Relaxed point defects in RuOsTe4 (P21/c)

Each is one defect in a periodic cell, named by the atoms that it adds and removes. Nearby atoms may have rearranged, and its site needn't be the most stable one. Unless it was free, the lattice is the bulk crystal's, which may come from another functional.

Te in place of one Os atom (Os7Ru8Te33, charge +2), loosely relaxed in r2SCAN+rVV10:
48
Lattice="6.4128 -6.418 6.4124 6.4128 6.418 6.4124 -6.4239 -6.418 6.4235" pbc="T T T"
Te 0.578 -0.894 2.282
Te 4.04 4.037 4.042
Te -4.042 -5.587 5.603
Te 0.807 -2.386 5.598
Te 2.314 0.923 5.815
Os 3.211 -3.226 6.413
Ru 6.437 -0.01 6.445
Te 3.988 -7.212 7.208
Te -0.817 -4.035 7.227
Te 5.593 -4.034 7.218
Te 4.029 -0.835 7.226
Te 5.599 2.388 7.23
Te 8.703 -3.806 8.749
Te 0.808 -7.261 8.803
Te 2.389 -4.043 8.792
Te 0.811 -0.836 8.809
Te 7.205 -0.793 8.829
Te 2.418 2.396 8.832
Te -3.22 -6.422 9.623
Os 3.2 -6.421 9.62
Ru 0.016 -3.209 9.626
Ru 6.372 -3.186 9.614
Os 3.2 -0.002 9.621
Ru 6.387 3.204 9.613
Te 4.014 -8.798 10.446
Te 5.593 -5.581 10.436
Te 3.984 -2.401 10.407
Te 5.591 0.831 10.429
Te -2.302 -9.035 10.489
Te -0.592 -5.53 10.542
Te 0.808 -8.807 12.02
Te 2.411 -5.631 12.031
Te 0.804 -2.394 12.009
Te 7.22 -2.376 12.009
Te 8.791 0.826 12.001
Os 3.191 -9.614 12.826
Ru 6.397 -6.418 12.849
Os 3.186 -3.258 12.804
Os 9.629 -3.168 12.846
Ru 6.415 -0.006 12.802
Te 4.085 -0.931 13.423
Te 5.597 -4.046 13.641
Te 4.022 -7.248 13.653
Te 2.364 -4.044 15.197
Os 3.194 -6.422 16.039
Ru 6.442 -3.238 16.037
Te 5.608 -5.63 16.821
Ru 6.375 -6.414 19.205

Te in place of one Os atom (Os7Ru8Te33, charge +4), loosely relaxed in r2SCAN+rVV10:
48
Lattice="6.4128 -6.418 6.4124 6.4128 6.418 6.4124 -6.4239 -6.418 6.4235" pbc="T T T"
Te 0.565 -0.908 2.286
Ru -0.017 -3.209 3.211
Te -4.042 -5.582 5.592
Te 0.803 -2.393 5.599
Te 2.303 0.907 5.838
Os 3.198 -3.228 6.414
Ru -0.015 -0.009 6.421
Ru 6.412 -0.011 6.433
Os 3.214 3.22 6.413
Te -0.813 -4.028 7.225
Te 5.591 -4.036 7.214
Te 4.028 -0.839 7.238
Te 5.597 2.389 7.227
Te 8.709 -3.803 8.731
Te 0.812 -7.257 8.802
Te 2.392 -4.047 8.796
Te 0.81 -0.837 8.814
Te 7.206 -0.795 8.826
Te 2.414 2.398 8.838
Te -3.219 -6.421 9.624
Os 3.201 -6.42 9.619
Ru 0.007 -3.215 9.615
Ru 6.385 -3.203 9.617
Os 3.2 -0.002 9.622
Os 9.618 -0.004 9.617
Te 4.011 -8.793 10.442
Te 5.59 -5.583 10.436
Te 3.987 -2.402 10.402
Te 5.593 0.832 10.425
Te -2.308 -9.039 10.506
Te -0.579 -5.516 10.539
Te -2.388 -2.384 10.45
Te 0.81 -8.805 12.023
Te 2.414 -5.619 12.029
Te 0.805 -2.396 12.012
Te 7.214 -2.378 12.009
Te 8.793 0.816 12
Os 3.204 -9.611 12.824
Os 3.188 -3.23 12.825
Ru 6.413 0.003 12.819
Te 4.095 -0.915 13.4
Te 5.602 -4.045 13.642
Te 10.399 -0.807 13.621
Te 4.019 -7.238 13.655
Te 2.367 -4.043 15.212
Ru 6.429 -3.22 16.033
Te 5.608 -5.628 16.824
Ru 6.4 -6.414 19.217

Te in place of one Os atom (Os7Ru8Te33, charge +3, atomic moments summing to 0.9 μB), loosely relaxed in r2SCAN+rVV10:
48
Lattice="6.4128 -6.418 6.4124 6.4128 6.418 6.4124 -6.4239 -6.418 6.4235" pbc="T T T"
Te 0.574 -0.908 2.288
Te 4.034 4.036 4.035
Te -4.044 -5.591 5.597
Te 0.804 -2.39 5.599
Te 2.306 0.915 5.824
Os 3.202 -3.223 6.42
Ru 6.43 -0.004 6.441
Te -0.818 -4.034 7.227
Te 5.591 -4.036 7.214
Te 4.033 -0.832 7.228
Te 5.595 2.391 7.23
Te 8.706 -3.805 8.738
Te 0.808 -7.262 8.807
Te 2.388 -4.046 8.797
Te 0.809 -0.834 8.81
Te 7.207 -0.793 8.828
Te 2.411 2.395 8.834
Te -3.217 -6.421 9.623
Os 3.2 -6.422 9.619
Ru 0.009 -3.209 9.619
Ru 6.378 -3.193 9.613
Os 3.2 -0.002 9.618
Ru 6.391 3.199 9.622
Te 4.012 -8.798 10.441
Te 5.593 -5.582 10.433
Te 3.987 -2.399 10.402
Te 5.591 0.825 10.431
Te -2.308 -9.037 10.502
Te -0.584 -5.52 10.542
Te 0.808 -8.804 12.024
Te 2.416 -5.621 12.029
Te 0.803 -2.397 12.01
Te 7.214 -2.378 12.007
Te 8.799 0.824 11.997
Os 3.196 -9.617 12.821
Ru 6.395 -6.422 12.839
Os 3.189 -3.239 12.812
Os 9.624 -3.183 12.837
Ru 6.425 0 12.813
Te 4.098 -0.919 13.411
Te 5.599 -4.045 13.643
Te 10.399 -0.802 13.621
Te 4.019 -7.247 13.65
Te 2.366 -4.039 15.202
Os 3.196 -6.419 16.035
Ru 6.433 -3.232 16.039
Te 5.607 -5.632 16.828
Ru 6.386 -6.418 19.215

Te in place of one Os atom (Os7Ru8Te33, charge +5, atomic moments summing to 0.9 μB), loosely relaxed in r2SCAN+rVV10:
48
Lattice="6.4128 -6.418 6.4124 6.4128 6.418 6.4124 -6.4239 -6.418 6.4235" pbc="T T T"
Te 0.555 -0.909 2.287
Te 0.8 -2.398 5.6
Te 2.309 0.913 5.844
Os 3.201 -3.222 6.402
Ru -0.002 -0.009 6.415
Ru 6.414 -0.008 6.439
Te 3.985 -7.217 7.213
Te -0.815 -4.029 7.225
Te 5.594 -4.039 7.213
Te 4.034 -0.837 7.24
Te 5.592 2.394 7.226
Te 8.703 -3.759 8.731
Te 0.815 -7.254 8.8
Te 2.392 -4.05 8.794
Te 0.813 -0.84 8.81
Te 7.202 -0.792 8.831
Te 2.41 2.4 8.838
Te 8.779 2.381 8.778
Te -3.217 -6.422 9.622
Os 3.199 -6.422 9.621
Ru 0 -3.214 9.616
Ru 6.386 -3.215 9.617
Os 3.199 -0.001 9.617
Ru 6.397 3.202 9.624
Te 4.007 -8.793 10.447
Te 5.583 -5.59 10.44
Te 3.989 -2.401 10.399
Te 5.585 0.828 10.431
Te -2.303 -9.083 10.511
Te -0.568 -5.52 10.544
Te -2.379 -2.38 10.46
Te 0.805 -8.802 12.025
Te 2.415 -5.621 12.028
Te 0.806 -2.399 12.012
Te 7.208 -2.377 12.009
Te 2.369 0.831 11.997
Te 8.791 0.813 11.993
Os 3.196 -9.619 12.84
Os 3.191 -3.228 12.827
Os 9.623 -3.19 12.824
Ru 6.414 0.005 12.823
Te 4.101 -0.914 13.39
Te 5.605 -4.048 13.64
Te 4.031 -7.236 13.65
Os 3.197 -6.418 16.031
Ru 6.425 -3.211 16.034
Te 5.613 -5.633 16.826
Ru 6.403 -6.415 19.217
